Relaxed point defects in SrSn3O7 (P-1)

Each is one defect in a periodic cell, named by the atoms that it adds and removes. Nearby atoms may have rearranged, and its site needn't be the most stable one. Unless it was free, the lattice is the bulk crystal's, which may come from another functional.

One O vacancy (O41Sn18Sr6, charge +2), relaxed in r2SCAN:
65
Lattice="-5.5319 -0.6283 7.8264 -3.6625 -4.435 -7.7924 2.5971 -10.0663 -0.0323" pbc="T T T"
Sn -1.189 -11.424 -6.161
O -2.229 -9.7 -6.154
O -2.646 -12.765 -5.554
Sn -2.672 -7.864 -5.476
Sn -4.053 -4.321 -4.853
O -2.479 -5.85 -4.77
O -0.553 -10.86 -4.235
O -5.306 -5.84 -4.166
O -2.748 -8.664 -3.608
O -3.289 -3.648 -3.065
Sn -3.961 -10.207 -2.952
O -5.623 -8.697 -2.989
Sn -1.715 -5.192 -2.989
O -2.798 -11.84 -2.354
Sn -0.652 -11.672 -2.367
O -0.503 -6.757 -2.318
Sn -5.351 -6.678 -2.299
O 1.46 -11.294 -2.07
O -5.454 -11.442 -2.001
O -3.202 -6.378 -1.989
O -1.04 -9.829 -1.678
Sn -2.062 -8.105 -1.661
Sn -4.239 -13.164 -1.64
O -5.838 -4.843 -1.638
O -3.712 -9.236 -1.202
O -1.383 -4.278 -1.204
Sr -6.163 -9.45 -0.404
Sr 0.845 -9.374 -0.322
O -5.343 -7.159 -0.27
Sr -3.908 -4.374 -0.325
O -3.07 -2.108 -0.304
O -8.262 -8.15 0.17
O -3.428 -13.049 0.277
Sr -2.651 -10.756 0.321
O -1.284 -8.012 0.288
Sr -7.453 -5.743 0.335
Sr -0.537 -5.748 0.434
O -5.106 -10.938 1.132
O -0.668 -0.881 1.179
O -2.932 -5.897 1.267
O -0.761 -10.31 1.668
Sn -4.561 -7.016 1.684
O -5.596 -5.299 1.734
Sn -2.324 -1.967 1.676
O -5.52 -13.775 1.988
O -3.359 -8.707 2.049
O -1.129 -3.688 2.014
Sn -1.21 -8.455 2.31
O -6.014 -8.354 2.324
O -3.793 -3.293 2.338
Sn -5.983 -3.429 2.353
Sn -4.839 -9.994 2.891
O -3.245 -11.495 3.026
Sn -2.638 -4.895 2.988
O -1.059 -6.434 3.066
O -3.917 -6.372 3.773
O -1.279 -9.245 4.184
O -5.95 -4.271 4.28
O -4.115 -9.403 4.698
Sn -2.473 -10.803 4.793
Sn -3.819 -7.543 5.4
O -3.984 -2.367 5.514
Sn -5.596 -3.485 6.207
O -2.276 -9.789 6.568
O -3.929 -7.546 7.416

One Sr vacancy (O42Sn18Sr5, charge -1, atomic moments summing to 0.8 μB), loosely relaxed in r2SCAN:
65
Lattice="-5.5319 -0.6283 7.8264 -3.6625 -4.435 -7.7924 2.5971 -10.0663 -0.0323" pbc="T T T"
Sn -1.225 -11.456 -6.152
O -2.237 -9.713 -6.131
O -2.693 -12.799 -5.521
Sn -2.663 -7.853 -5.479
Sn -4.09 -4.313 -4.83
O -2.506 -5.84 -4.732
O -0.504 -10.893 -4.236
O -5.359 -5.821 -4.157
O -2.758 -8.658 -3.612
O -5.557 -8.675 -3.03
O -3.352 -3.657 -3.04
Sn -3.952 -10.224 -2.939
Sn -1.775 -5.175 -2.94
O -2.775 -11.873 -2.479
Sn -0.63 -11.666 -2.357
O -0.618 -6.787 -2.308
Sn -5.383 -6.669 -2.29
O -5.467 -11.443 -2.021
O -3.261 -6.396 -1.97
O -1.031 -1.339 -1.976
O -0.901 -9.762 -1.846
Sn -4.242 -13.098 -1.647
Sn -2.093 -8.171 -1.598
O -5.828 -4.796 -1.636
O -5.883 -14.237 -1.183
O -3.663 -9.327 -1.172
O -1.5 -4.177 -1.188
Sr -6.039 -9.453 -0.323
Sr 0.844 -9.408 -0.336
O -5.341 -7.125 -0.262
O 1.643 -7.124 -0.316
Sr -3.931 -4.332 -0.314
O -3.022 -2.092 -0.318
O -3.446 -13.024 0.267
O -8.25 -8.019 0.317
O -1.229 -7.965 0.273
Sr -0.464 -5.707 0.331
Sr -7.481 -5.729 0.365
O -5.106 -11.035 1.186
O -2.912 -5.873 1.2
O -0.716 -0.868 1.222
O -0.844 -10.35 1.566
Sn -4.555 -6.983 1.687
O -5.585 -5.239 1.679
Sn -2.378 -1.964 1.688
O -5.548 -13.799 1.994
O -3.372 -8.666 2.013
O -1.154 -3.681 2
Sn -1.299 -8.517 2.255
O -5.992 -8.366 2.317
Sn -6.002 -3.348 2.326
O -3.8 -3.31 2.349
Sn -4.747 -10.001 2.878
Sn -2.603 -4.924 2.966
O -3.231 -11.487 3.11
O -1.061 -6.449 3.056
O -3.907 -6.404 3.633
O -1.245 -9.309 4.15
O -6.072 -4.251 4.203
O -4.063 -9.279 4.699
Sn -2.504 -10.792 4.875
Sn -3.946 -7.292 5.482
O -3.916 -2.353 5.512
O -4.351 -5.427 6.169
Sn -5.387 -3.694 6.153

One Sn vacancy (O42Sn17Sr6, charge -4), loosely relaxed in r2SCAN:
65
Lattice="-5.5319 -0.6283 7.8264 -3.6625 -4.435 -7.7924 2.5971 -10.0663 -0.0323" pbc="T T T"
Sn -1.191 -11.425 -6.178
O -2.194 -9.677 -6.181
O -2.592 -12.808 -5.538
Sn -2.663 -7.817 -5.514
Sn -4.037 -4.326 -4.866
O -2.453 -5.802 -4.729
O -0.541 -10.863 -4.231
O -5.296 -5.801 -4.154
O -2.769 -8.666 -3.641
Sn -4.242 -10.077 -3.098
O -3.348 -3.644 -3.062
O -5.602 -8.573 -2.873
Sn -1.76 -5.169 -2.91
O -2.837 -11.783 -2.384
Sn -0.662 -11.696 -2.363
O -0.645 -6.816 -2.299
Sn -5.377 -6.673 -2.283
O -5.499 -11.431 -2.006
O -3.251 -6.388 -2.022
O -1.072 -1.365 -1.985
Sn -4.252 -13.123 -1.715
O -1.007 -9.828 -1.729
Sn -2.118 -8.146 -1.656
O -5.797 -4.793 -1.651
O -5.897 -14.25 -1.192
O -3.687 -9.324 -1.216
O -1.497 -4.198 -1.16
Sr 0.847 -9.445 -0.338
Sr -6.09 -9.348 -0.338
O 1.635 -7.162 -0.293
O -3.122 -2.067 -0.331
O -5.342 -7.076 -0.237
Sr -3.916 -4.376 -0.198
O -3.537 -13.037 0.232
O -1.217 -8.09 0.248
Sr -2.622 -10.809 0.33
O -8.157 -7.945 0.263
Sr -7.402 -5.685 0.34
Sr -0.609 -5.711 0.521
O -2.882 -6.076 0.978
O -5.091 -10.927 1.181
O -0.662 -0.867 1.189
O -0.705 -10.318 1.654
O -5.589 -5.268 1.727
Sn -2.3 -2.056 1.74
Sn -4.419 -6.921 1.783
O -0.991 -3.592 1.937
O -5.489 -13.76 2.009
O -3.321 -8.818 1.988
O -3.949 -3.097 2.097
Sn -1.22 -8.482 2.306
O -5.991 -8.333 2.315
Sn -5.928 -3.41 2.356
Sn -4.829 -9.936 2.939
O -0.875 -6.614 2.972
O -3.295 -11.468 3.083
O -3.963 -6.66 3.695
O -1.292 -9.332 4.179
O -6.074 -4.247 4.244
O -4.139 -9.37 4.781
Sn -2.56 -10.816 4.87
Sn -3.969 -7.289 5.52
O -3.967 -2.322 5.503
O -4.402 -5.455 6.236
Sn -5.382 -3.707 6.18

One Sn vacancy (O42Sn17Sr6, charge -3, atomic moments summing to 0.8 μB), loosely relaxed in r2SCAN:
65
Lattice="-5.5319 -0.6283 7.8264 -3.6625 -4.435 -7.7924 2.5971 -10.0663 -0.0323" pbc="T T T"
Sn -1.183 -11.432 -6.175
O -2.164 -9.67 -6.177
O -2.591 -12.803 -5.548
Sn -2.682 -7.815 -5.525
Sn -4.033 -4.32 -4.863
O -2.447 -5.801 -4.742
O -0.556 -10.867 -4.21
O -5.31 -5.789 -4.164
O -2.801 -8.671 -3.665
Sn -4.279 -10.078 -3.103
O -3.346 -3.641 -3.059
O -5.627 -8.564 -2.876
Sn -1.765 -5.156 -2.92
O -2.841 -11.783 -2.374
Sn -0.677 -11.684 -2.347
O -0.653 -6.811 -2.315
Sn -5.386 -6.671 -2.288
O -5.508 -11.446 -2.015
O -3.26 -6.377 -2.02
O -1.076 -1.362 -1.975
Sn -4.24 -13.132 -1.695
O -1.011 -9.796 -1.686
Sn -2.152 -8.145 -1.734
O -5.774 -4.803 -1.621
O -5.888 -14.253 -1.172
O -3.704 -9.328 -1.242
O -1.496 -4.196 -1.163
Sr -6.096 -9.365 -0.344
Sr 0.863 -9.433 -0.34
O 1.608 -7.154 -0.296
O -3.139 -2.071 -0.328
O -5.296 -7.097 -0.204
Sr -3.893 -4.383 -0.194
O -3.516 -13.046 0.246
Sr -2.644 -10.795 0.322
O -1.438 -7.951 0.277
O -8.147 -7.948 0.259
Sr -7.38 -5.683 0.361
Sr -0.494 -5.687 0.46
O -2.798 -6.223 0.983
O -5.085 -10.938 1.19
O -0.661 -0.862 1.188
O -0.71 -10.257 1.596
O -5.487 -5.263 1.698
Sn -2.301 -2.033 1.728
Sn -4.476 -7.001 1.8
O -1.01 -3.601 1.898
O -5.474 -13.766 2.015
O -3.339 -8.829 2.018
O -3.925 -3.098 2.099
Sn -1.232 -8.479 2.353
O -6.007 -8.355 2.353
Sn -5.907 -3.409 2.359
Sn -4.84 -9.968 2.962
O -0.869 -6.605 2.956
O -3.285 -11.471 3.096
O -3.917 -6.646 3.666
O -1.273 -9.349 4.198
O -6.061 -4.254 4.235
O -4.136 -9.364 4.79
Sn -2.561 -10.816 4.888
Sn -3.971 -7.288 5.497
O -3.96 -2.314 5.52
O -4.412 -5.46 6.226
Sn -5.378 -3.699 6.173

One interstitial O atom (O43Sn18Sr6, charge -2), loosely relaxed in r2SCAN:
67
Lattice="-5.5319 -0.6283 7.8264 -3.6625 -4.435 -7.7924 2.5971 -10.0663 -0.0323" pbc="T T T"
O -2.74 -7.445 -7.466
Sn -1.165 -11.46 -6.139
O -2.274 -9.785 -6.01
O -2.636 -12.804 -5.493
Sn -2.513 -7.897 -5.364
Sn -4.04 -4.351 -4.871
O -2.434 -5.81 -4.74
O -0.448 -11.033 -4.199
O -5.287 -5.887 -4.229
O -1.097 -8.354 -3.849
O -3.452 -8.454 -3.636
O -3.347 -3.686 -3.061
O -5.827 -8.775 -2.968
Sn -4.097 -10.251 -2.943
Sn -1.719 -5.154 -2.927
O -2.831 -11.846 -2.387
Sn -5.297 -6.748 -2.401
Sn -0.59 -11.751 -2.336
O -0.523 -6.652 -2.086
O -5.477 -11.485 -1.973
O -3.159 -6.384 -2.015
O -1.06 -1.354 -1.973
Sn -1.983 -8.181 -1.939
Sn -4.243 -13.214 -1.7
O -5.779 -4.852 -1.739
O -1.041 -9.935 -1.621
O -5.861 -14.332 -1.2
O -3.655 -9.254 -1.241
O -1.499 -4.141 -1.188
Sr 0.875 -9.377 -0.361
O -5.255 -7.104 -0.411
Sr -3.934 -4.401 -0.364
Sr -6.095 -9.4 -0.346
O -3.172 -2.136 -0.286
O -3.472 -13.025 0.24
O -1.256 -8.033 0.265
Sr -7.415 -5.817 0.337
Sr -0.465 -5.718 0.338
Sr -2.693 -10.726 0.362
O -2.863 -5.88 1.162
O -0.674 -0.864 1.16
O -5.116 -10.887 1.279
O -0.739 -10.346 1.637
Sn -4.454 -7.01 1.563
O -5.514 -5.263 1.626
Sn -2.311 -2.01 1.614
O -5.946 -8.276 1.825
O -1.235 -3.734 1.919
O -5.509 -13.827 1.95
O -3.34 -8.742 2.044
Sn -1.214 -8.486 2.277
Sn -5.996 -3.419 2.328
O -3.831 -3.282 2.327
Sn -2.663 -4.904 2.934
O -3.246 -11.497 3.037
Sn -5.029 -9.83 3.047
O -1.107 -6.492 3.052
O -3.914 -6.46 3.593
O -1.256 -9.315 4.15
O -6.038 -4.258 4.205
Sn -2.527 -10.834 4.81
O -4.029 -9.282 4.785
Sn -3.932 -7.264 5.495
O -3.938 -2.358 5.5
O -4.35 -5.416 6.178
Sn -5.375 -3.688 6.189
O -3.825 -7.738 7.548

One interstitial O atom (O43Sn18Sr6, charge -1, atomic moments summing to 0.9 μB), loosely relaxed in r2SCAN:
67
Lattice="-5.5319 -0.6283 7.8264 -3.6625 -4.435 -7.7924 2.5971 -10.0663 -0.0323" pbc="T T T"
O -2.731 -7.409 -7.517
Sn -1.176 -11.459 -6.16
O -2.214 -9.725 -6.085
O -2.652 -12.787 -5.502
Sn -2.589 -7.85 -5.465
Sn -4.057 -4.333 -4.866
O -2.458 -5.824 -4.757
O -0.508 -10.991 -4.202
O -5.292 -5.872 -4.211
O -1.203 -8.308 -3.809
O -3.26 -8.646 -3.683
O -3.352 -3.688 -3.056
O -5.677 -8.731 -3.009
Sn -4.06 -10.319 -2.914
Sn -1.744 -5.17 -2.941
O -2.82 -11.888 -2.354
Sn -5.362 -6.705 -2.367
Sn -0.587 -11.753 -2.335
O -0.526 -6.657 -2.12
O -5.479 -11.491 -1.958
O -3.191 -6.427 -2.05
O -1.065 -1.36 -1.995
Sn -2.009 -8.162 -1.787
Sn -4.27 -13.219 -1.673
O -5.802 -4.842 -1.699
O -1.052 -9.928 -1.642
O -5.9 -14.334 -1.21
O -3.667 -9.271 -1.224
O -1.495 -4.165 -1.197
Sr 0.868 -9.393 -0.364
O -5.259 -7.1 -0.377
Sr -3.929 -4.388 -0.355
Sr -6.087 -9.386 -0.331
O -3.152 -2.126 -0.277
O -3.482 -13.041 0.256
O -1.27 -8.022 0.254
Sr -7.421 -5.783 0.345
Sr -0.449 -5.718 0.331
Sr -2.693 -10.752 0.371
O -2.841 -5.865 1.167
O -0.678 -0.861 1.171
O -5.109 -10.909 1.257
O -0.746 -10.335 1.644
Sn -4.441 -7 1.581
O -5.508 -5.267 1.638
Sn -2.311 -1.997 1.631
O -5.936 -8.272 1.924
O -1.166 -3.706 1.948
O -5.523 -13.818 1.963
O -3.334 -8.741 2.028
Sn -1.224 -8.485 2.288
Sn -5.996 -3.43 2.333
O -3.801 -3.289 2.334
Sn -2.621 -4.905 2.941
O -3.268 -11.501 3.034
Sn -5.022 -9.869 3.016
O -1.084 -6.503 3.057
O -3.876 -6.452 3.596
O -1.272 -9.311 4.165
O -6.055 -4.272 4.198
Sn -2.544 -10.83 4.798
O -4.086 -9.277 4.753
Sn -3.933 -7.258 5.492
O -3.938 -2.361 5.47
O -4.309 -5.392 6.138
Sn -5.383 -3.696 6.157
O -3.847 -7.747 7.532

One interstitial Sr atom (O42Sn18Sr7, charge +2), loosely relaxed in r2SCAN:
67
Lattice="-5.5319 -0.6283 7.8264 -3.6625 -4.435 -7.7924 2.5971 -10.0663 -0.0323" pbc="T T T"
O -2.834 -7.399 -7.585
O -4.145 -5.021 -6.716
Sn -1.134 -11.483 -6.215
O -2.08 -9.719 -6.188
O -2.663 -12.772 -5.511
Sn -2.597 -7.929 -5.443
Sn -4.039 -4.362 -4.916
O -2.479 -5.922 -4.75
O -0.411 -10.904 -4.273
O -5.228 -5.994 -4.165
O -2.666 -8.76 -3.597
O -3.373 -3.761 -3.124
Sn -3.991 -10.237 -2.985
O -5.581 -8.715 -3.01
Sn -1.775 -5.202 -2.97
O -2.892 -11.912 -2.572
Sn -0.761 -11.749 -2.509
O -0.563 -6.783 -2.336
Sn -5.186 -6.791 -2.244
O -5.453 -11.539 -2.062
O -3.179 -6.445 -1.963
O -1.113 -1.459 -1.839
Sn -4.239 -13.23 -1.707
O -1.001 -9.882 -1.731
Sn -2.009 -8.172 -1.699
O -5.869 -4.944 -1.715
O -3.696 -9.261 -1.234
O -1.454 -4.204 -1.214
O -5.914 -14.218 -1.111
O -3.553 -2.223 -0.635
Sr -3.997 -4.468 -0.368
Sr -6.083 -9.478 -0.31
Sr 0.779 -9.311 -0.278
O -5.305 -7.192 -0.261
O -3.486 -13.108 0.226
Sr -2.64 -10.816 0.223
O -1.281 -8.033 0.269
Sr -7.413 -5.78 0.341
Sr -0.396 -5.761 0.325
Sr -1.684 -2.44 0.665
O -4.979 -11.002 1.186
O -2.859 -5.886 1.178
O -0.726 -10.363 1.628
O -5.522 -5.312 1.649
Sn -4.476 -7.018 1.672
O -5.479 -13.764 2.018
O -3.311 -8.76 2.006
O -0.902 -4.039 2.159
Sn -1.215 -8.437 2.281
O -5.963 -8.335 2.304
Sn -6.045 -3.503 2.281
O -3.786 -3.301 2.355
Sn -4.825 -9.94 2.876
Sn -2.553 -4.948 2.934
O -3.075 -11.534 3.122
O -1.067 -6.552 3.062
Sn -3.511 -1.492 3.227
O -3.839 -6.455 3.599
O -1.316 -9.611 4.104
O -6.072 -4.299 4.161
O -4.195 -9.289 4.721
Sn -2.869 -10.769 5.113
O -3.981 -2.301 5.199
Sn -3.912 -7.281 5.459
Sn -5.319 -3.773 6.009
O -4.271 -5.43 6.1
O -3.854 -7.727 7.489

One interstitial Sr atom (O42Sn18Sr7, charge +3, atomic moments summing to 0.9 μB), loosely relaxed in r2SCAN:
67
Lattice="-5.5319 -0.6283 7.8264 -3.6625 -4.435 -7.7924 2.5971 -10.0663 -0.0323" pbc="T T T"
O -2.848 -7.407 -7.594
O -4.126 -5.028 -6.732
Sn -1.138 -11.476 -6.232
O -2.084 -9.71 -6.196
O -2.654 -12.778 -5.517
Sn -2.577 -7.932 -5.425
Sn -4.041 -4.373 -4.939
O -2.489 -5.925 -4.736
O -0.436 -10.874 -4.286
O -5.231 -5.979 -4.164
O -2.592 -8.794 -3.566
O -3.384 -3.777 -3.125
Sn -3.969 -10.255 -2.981
O -5.557 -8.715 -3.006
Sn -1.758 -5.223 -2.961
O -2.872 -11.943 -2.59
Sn -0.749 -11.835 -2.595
O -0.571 -6.815 -2.316
Sn -5.183 -6.783 -2.239
O -5.44 -11.543 -2.067
O -3.183 -6.435 -1.958
O -1.15 -1.478 -1.873
O -0.994 -9.97 -1.754
Sn -4.242 -13.24 -1.711
Sn -2.04 -8.159 -1.656
O -5.844 -4.939 -1.695
O -3.681 -9.285 -1.227
O -1.49 -4.183 -1.209
O -5.917 -14.228 -1.117
O -0.956 -12.116 -0.667
Sr -3.987 -4.414 -0.354
Sr -6.108 -9.463 -0.331
Sr 0.794 -9.314 -0.281
O -5.282 -7.197 -0.26
O -3.462 -13.095 0.223
Sr -2.713 -10.79 0.306
O -1.282 -8.06 0.26
Sr -7.399 -5.796 0.321
Sr -0.404 -5.754 0.322
Sr -1.673 -2.43 0.69
O -5.001 -10.981 1.181
O -2.853 -5.862 1.171
O -0.719 -10.369 1.634
O -5.509 -5.302 1.631
Sn -4.465 -7.008 1.664
O -5.48 -13.749 2.041
O -3.309 -8.753 2.014
O -0.884 -4.022 2.188
Sn -1.205 -8.444 2.292
O -5.965 -8.314 2.307
Sn -6.042 -3.51 2.285
O -3.771 -3.298 2.348
Sn -4.839 -9.921 2.871
Sn -2.548 -4.947 2.943
O -3.082 -11.542 3.11
O -1.055 -6.552 3.057
Sn -3.525 -1.487 3.233
O -3.833 -6.455 3.596
O -1.326 -9.618 4.105
O -6.089 -4.31 4.16
O -4.221 -9.299 4.729
Sn -2.879 -10.779 5.108
O -3.994 -2.299 5.206
Sn -3.906 -7.287 5.456
Sn -5.328 -3.774 6.008
O -4.312 -5.448 6.091
O -3.853 -7.726 7.486

One interstitial Sn atom (O42Sn19Sr6, charge +4), loosely relaxed in r2SCAN:
67
Lattice="-5.5319 -0.6283 7.8264 -3.6625 -4.435 -7.7924 2.5971 -10.0663 -0.0323" pbc="T T T"
O -2.779 -7.414 -7.504
O -2.251 -9.66 -6.133
Sn -2.747 -7.779 -5.472
O -2.737 -12.775 -5.423
Sn -4.047 -4.301 -4.878
O -2.482 -5.844 -4.756
Sn -2.37 -10.949 -4.661
O -5.293 -5.847 -4.188
O -0.46 -10.952 -4.121
O -2.786 -8.971 -3.647
O -3.347 -3.643 -3.075
O -5.696 -8.691 -3.031
Sn -1.794 -5.221 -2.938
O -2.809 -11.745 -2.657
Sn -4.308 -10.136 -2.686
O -0.628 -6.867 -2.377
Sn -5.376 -6.698 -2.333
Sn -0.431 -11.792 -2.232
O -3.246 -6.516 -2.072
Sn -4.072 -13.261 -2.019
O -1.009 -1.377 -1.915
O -5.468 -11.577 -1.832
Sn -2.063 -8.199 -1.665
O -5.701 -4.845 -1.692
O -1.092 -9.962 -1.646
O -5.799 -14.188 -1.17
O -1.523 -4.214 -1.209
O -3.75 -9.194 -1.066
Sr 0.78 -9.435 -0.329
O -5.331 -7.109 -0.283
Sr -3.872 -4.475 -0.288
Sr -6.255 -9.327 -0.198
O -3.176 -2.179 -0.232
O -3.709 -12.987 0.08
Sn -5.733 -12.602 0.33
Sr -2.643 -10.801 0.337
O -1.263 -8.02 0.252
Sr -7.411 -5.803 0.325
Sr -0.452 -5.747 0.262
O -5.09 -10.91 1.116
O -2.821 -5.989 1.234
O -0.674 -0.84 1.186
O -0.75 -10.326 1.613
O -5.49 -5.261 1.642
Sn -4.524 -7.059 1.656
Sn -2.312 -1.969 1.689
O -5.439 -13.839 1.932
O -3.378 -8.798 1.975
O -1.161 -3.709 2.026
Sn -1.312 -8.516 2.237
O -6.015 -8.379 2.347
O -3.81 -3.291 2.338
Sn -5.934 -3.497 2.456
Sn -4.846 -10.032 2.903
Sn -2.653 -4.908 2.911
O -3.28 -11.549 3.048
O -0.902 -6.488 3.152
O -3.782 -6.506 3.593
O -1.356 -9.367 4.091
O -6.047 -4.336 4.258
O -4.125 -9.385 4.731
Sn -2.574 -10.854 4.864
Sn -4.046 -7.34 5.399
O -3.937 -2.34 5.52
O -4.369 -5.499 6.151
Sn -5.375 -3.752 6.168
O -3.903 -7.8 7.429

One interstitial Sn atom (O42Sn19Sr6, charge +2), loosely relaxed in r2SCAN:
67
Lattice="-5.5319 -0.6283 7.8264 -3.6625 -4.435 -7.7924 2.5971 -10.0663 -0.0323" pbc="T T T"
Sn -1.081 -11.519 -6.447
O -2.162 -9.87 -6.253
Sn -3.346 -7.091 -5.784
O -2.627 -12.697 -5.544
Sn -4.134 -4.165 -4.763
Sn -1.697 -8.83 -4.663
O -2.505 -5.432 -4.731
O -0.548 -10.529 -4.264
O -5.218 -5.919 -4.22
O -3.019 -8.667 -3.275
O -5.669 -8.676 -3.035
O -3.404 -3.447 -3.013
Sn -1.772 -5.141 -2.926
Sn -4.194 -10.21 -2.754
O -0.708 -6.887 -2.502
Sn -0.609 -11.582 -2.361
O -2.849 -11.738 -2.303
Sn -5.396 -6.671 -2.318
O -1.086 -1.288 -2.094
O -3.288 -6.326 -1.959
O -5.55 -11.479 -1.942
Sn -4.243 -13.147 -1.689
O -1.074 -9.733 -1.728
O -5.799 -4.801 -1.706
Sn -2.191 -8.044 -1.436
O -5.89 -14.24 -1.187
O -1.524 -4.133 -1.235
O -3.823 -9.208 -0.992
Sr 0.862 -9.456 -0.371
O 1.585 -7.166 -0.426
Sr -3.891 -4.305 -0.359
Sr -6.26 -9.365 -0.317
O -5.37 -7.124 -0.293
O -3.144 -1.99 -0.292
O -8.336 -7.917 0.084
Sr -2.632 -10.803 0.238
O -3.46 -13.084 0.256
O -1.146 -7.892 0.286
Sr -7.353 -5.667 0.259
Sr -0.463 -5.599 0.31
O -5.006 -10.951 1.079
O -2.857 -5.875 1.152
O -0.696 -0.953 1.281
O -0.772 -10.186 1.624
Sn -4.454 -7.005 1.577
O -5.534 -5.326 1.67
Sn -2.575 -1.9 1.706
O -1.459 -3.641 1.785
O -3.145 -8.674 1.877
O -5.53 -13.72 1.985
O -5.695 -8.479 2.302
Sn -1.129 -8.32 2.326
Sn -6.001 -3.484 2.309
O -3.909 -3.299 2.384
Sn -4.401 -10.015 2.76
Sn -2.688 -4.913 2.939
O -3.094 -11.523 3.016
O -1.023 -6.339 3.104
O -3.856 -6.487 3.554
O -1.191 -9.262 4.154
O -6.088 -4.247 4.162
O -4.007 -9.3 4.637
Sn -2.463 -10.775 4.858
Sn -4.016 -7.309 5.404
O -3.916 -2.326 5.416
Sn -5.426 -3.657 6.011
O -4.466 -5.467 6.08

O in place of one Sr atom (O43Sn18Sr5, charge -2), loosely relaxed in r2SCAN:
66
Lattice="-5.5319 -0.6283 7.8264 -3.6625 -4.435 -7.7924 2.5971 -10.0663 -0.0323" pbc="T T T"
O -2.735 -7.382 -7.512
Sn -1.236 -11.455 -6.129
O -2.273 -9.728 -6.116
O -2.739 -12.822 -5.54
Sn -2.661 -7.864 -5.481
O -2.53 -5.847 -4.756
Sn -4.114 -4.319 -4.83
O -0.517 -10.91 -4.212
O -5.381 -5.848 -4.221
O -2.765 -8.664 -3.612
O -5.563 -8.674 -3.05
Sn -1.769 -5.183 -2.976
O -3.363 -3.672 -3.046
Sn -3.961 -10.222 -2.938
O -2.782 -11.868 -2.486
Sn -0.633 -11.66 -2.306
O -0.616 -6.801 -2.323
Sn -5.39 -6.678 -2.324
O -5.471 -11.44 -2.027
O -3.266 -6.411 -1.999
O -1.017 -1.326 -1.964
O -0.895 -9.747 -1.85
O -5.838 -4.818 -1.712
Sn -4.238 -13.103 -1.644
Sn -2.095 -8.188 -1.583
O -5.892 -14.235 -1.188
O -3.703 -9.297 -1.19
O -1.477 -4.241 -1.227
Sr 0.853 -9.378 -0.372
Sr -3.96 -4.353 -0.35
Sr -6.038 -9.456 -0.311
O -5.348 -7.118 -0.269
O 1.646 -7.106 -0.311
O -2.92 -2.201 -0.35
O -3.498 -13.144 0.229
O -1.222 -7.955 0.285
Sr -0.469 -5.703 0.316
Sr -7.473 -5.707 0.357
O -2.154 -10.702 0.807
O -5.132 -11.028 1.209
O -2.92 -5.874 1.195
O -0.751 -0.825 1.195
O -0.998 -10.413 1.65
Sn -2.357 -2.007 1.59
Sn -4.584 -6.968 1.69
O -5.602 -5.248 1.707
O -5.58 -13.804 1.995
O -1.148 -3.698 1.985
O -3.397 -8.6 2.079
Sn -1.334 -8.454 2.273
O -6.013 -8.373 2.319
Sn -5.996 -3.304 2.27
O -3.794 -3.307 2.323
Sn -4.737 -10.012 2.883
Sn -2.627 -4.913 2.956
O -1.079 -6.44 3.055
O -3.261 -11.496 3.162
O -3.918 -6.381 3.639
O -1.256 -9.285 4.149
O -6.082 -4.233 4.175
O -4.065 -9.272 4.711
Sn -2.492 -10.792 4.877
Sn -3.948 -7.282 5.478
O -3.916 -2.368 5.503
Sn -5.405 -3.698 6.137
O -4.333 -5.415 6.163

O in place of one Sr atom (O43Sn18Sr5, charge -1, atomic moments summing to 0.8 μB), loosely relaxed in r2SCAN:
66
Lattice="-5.5319 -0.6283 7.8264 -3.6625 -4.435 -7.7924 2.5971 -10.0663 -0.0323" pbc="T T T"
O -2.751 -7.384 -7.503
Sn -1.237 -11.453 -6.131
O -2.267 -9.73 -6.115
O -2.76 -12.823 -5.545
Sn -2.647 -7.87 -5.473
O -2.546 -5.845 -4.753
Sn -4.128 -4.314 -4.826
O -0.521 -10.908 -4.207
O -5.408 -5.846 -4.231
O -2.749 -8.666 -3.603
O -5.557 -8.673 -3.045
Sn -1.779 -5.181 -2.97
O -3.37 -3.67 -3.049
Sn -3.951 -10.213 -2.918
O -2.779 -11.868 -2.476
Sn -0.625 -11.673 -2.316
O -0.616 -6.795 -2.312
Sn -5.394 -6.677 -2.323
O -5.462 -11.444 -2.031
O -3.271 -6.406 -1.997
O -1.02 -1.327 -1.983
O -0.927 -9.777 -1.789
O -5.835 -4.812 -1.712
Sn -4.231 -13.104 -1.639
Sn -2.09 -8.169 -1.589
O -5.88 -14.239 -1.211
O -3.686 -9.292 -1.166
O -1.49 -4.217 -1.228
Sr 0.891 -9.361 -0.406
Sr -6.045 -9.457 -0.313
O -5.353 -7.121 -0.275
Sr -3.96 -4.362 -0.341
O -2.971 -2.165 -0.326
O -3.481 -13.109 0.248
O -1.211 -7.968 0.301
Sr -0.459 -5.691 0.301
Sr -7.481 -5.72 0.353
O -2.13 -10.724 0.827
O -5.127 -11.017 1.219
O -2.909 -5.887 1.206
O -0.786 -0.813 1.194
O -1.028 -10.407 1.597
Sn -2.307 -2.069 1.589
Sn -4.578 -6.979 1.678
O -5.601 -5.26 1.696
O -5.6 -13.807 1.986
O -1.13 -3.727 1.998
O -3.385 -8.629 2.06
O -6.009 -8.365 2.326
Sn -1.332 -8.362 2.3
Sn -6.021 -3.347 2.284
O -3.793 -3.308 2.316
Sn -4.767 -10.003 2.903
Sn -2.633 -4.92 2.97
O -3.245 -11.49 3.11
O -1.065 -6.411 3.07
O -3.909 -6.403 3.633
O -1.246 -9.296 4.112
O -6.087 -4.239 4.174
O -4.067 -9.281 4.715
Sn -2.486 -10.797 4.853
Sn -3.942 -7.276 5.478
O -3.921 -2.367 5.493
Sn -5.404 -3.697 6.133
O -4.335 -5.41 6.153
O -3.872 -7.722 7.51
